Relaxed crystal structures

Cu4CdIn (F-43m), relaxed in r2SCAN:
{"group": "F-43m", "cell": {"a": 7.032}, "sites": [["Cd", "4a", 0, 0, 0], ["Cu", "16e", 0.6251, 0.6251, 0.6251], ["In", "4c", 0.25, 0.25, 0.25]]}

ZrCu4In (F-43m), relaxed in r2SCAN:
{"group": "F-43m", "cell": {"a": 7.042}, "sites": [["Zr", "4a", 0, 0, 0], ["Cu", "16e", 0.6253, 0.6253, 0.6253], ["In", "4c", 0.25, 0.25, 0.25]]}

TiCu4Ag (F-43m), relaxed in r2SCAN:
{"group": "F-43m", "cell": {"a": 6.81}, "sites": [["Ti", "4a", 0, 0, 0], ["Cu", "16e", 0.625, 0.625, 0.625], ["Ag", "4c", 0.25, 0.25, 0.25]]}

TiCu4Ag (F-43m), relaxed in PBE:
{"group": "F-43m", "cell": {"a": 6.891}, "sites": [["Ti", "4a", 0, 0, 0], ["Cu", "16e", 0.625, 0.625, 0.625], ["Ag", "4c", 0.25, 0.25, 0.25]]}

LiTiCu4 (F-43m), relaxed in r2SCAN:
{"group": "F-43m", "cell": {"a": 6.788}, "sites": [["Ti", "4a", 0, 0, 0], ["Cu", "16e", 0.6246, 0.6246, 0.6246], ["Li", "4c", 0.25, 0.25, 0.25]]}

TiCu4Au (F-43m), relaxed in r2SCAN:
{"group": "F-43m", "cell": {"a": 6.793}, "sites": [["Ti", "4a", 0, 0, 0], ["Cu", "16e", 0.6251, 0.6251, 0.6251], ["Au", "4c", 0.25, 0.25, 0.25]]}

TiCu4In (F-43m), relaxed in PBE:
{"group": "F-43m", "cell": {"a": 6.998}, "sites": [["Ti", "4a", 0, 0, 0], ["Cu", "16e", 0.6255, 0.6255, 0.6255], ["In", "4c", 0.25, 0.25, 0.25]]}

ZrCu4Sn (F-43m), relaxed in PBE:
{"group": "F-43m", "cell": {"a": 7.155}, "sites": [["Zr", "4a", 0, 0, 0], ["Cu", "16e", 0.6257, 0.6257, 0.6257], ["Sn", "4c", 0.25, 0.25, 0.25]]}

NbCu4Cd (F-43m), relaxed in r2SCAN:
{"group": "F-43m", "cell": {"a": 6.912}, "sites": [["Nb", "4a", 0, 0, 0], ["Cu", "16e", 0.6253, 0.6253, 0.6253], ["Cd", "4c", 0.25, 0.25, 0.25]]}

TiPdCu4 (F-43m), relaxed in r2SCAN:
{"group": "F-43m", "cell": {"a": 6.734}, "sites": [["Ti", "4a", 0, 0, 0], ["Cu", "16e", 0.6248, 0.6248, 0.6248], ["Pd", "4c", 0.25, 0.25, 0.25]]}

NbPdCu4 (F-43m), relaxed in PBE:
{"group": "F-43m", "cell": {"a": 6.835}, "sites": [["Nb", "4a", 0, 0, 0], ["Cu", "16e", 0.6248, 0.6248, 0.6248], ["Pd", "4c", 0.25, 0.25, 0.25]]}

ZrCu4Al (F-43m), relaxed in PBE:
{"group": "F-43m", "cell": {"a": 6.98}, "sites": [["Zr", "4a", 0, 0, 0], ["Cu", "16e", 0.6248, 0.6248, 0.6248], ["Al", "4c", 0.25, 0.25, 0.25]]}
